Relaxed structures from a DFT study of gaseous SiFBrI2; name: bromofluorodiiodosilane

They can include metastable forms and fragments. An ion may have rearranged or come apart. Learned potentials proposed many of the starting structures.

The neutral form of SiFBrI2 (1 Br, 1 F, 2 I and 1 Si atoms, singlet), relaxed in ωB97X-D3(BJ):
5
pbc="F F F"
Si 0.103 -0.038 -0.048
F 1.263 -0.909 -0.693
Br 0.827 2.013 0.118
I -0.393 -0.929 2.11
I -1.799 -0.138 -1.487

The cation of SiFBrI2 (1 Br, 1 F, 2 I and 1 Si atoms, charge +1, doublet), relaxed in ωB97X-D3(BJ):
5
pbc="F F F"
Si 0.301 0.065 -0.108
F 1.371 -0.881 -0.745
Br 0.922 2.086 0.081
I -0.707 -0.953 1.847
I -1.888 -0.317 -1.075

The anion of SiFBrI2 (1 Br, 1 F, 2 I and 1 Si atoms, charge -1, doublet), relaxed in ωB97X-D3(BJ):
5
pbc="F F F"
Si -0.189 -0.084 0.057
F 0.976 -0.99 -0.612
Br 0.804 1.973 0.114
I 0.133 -0.961 2.532
I -1.724 0.062 -2.09
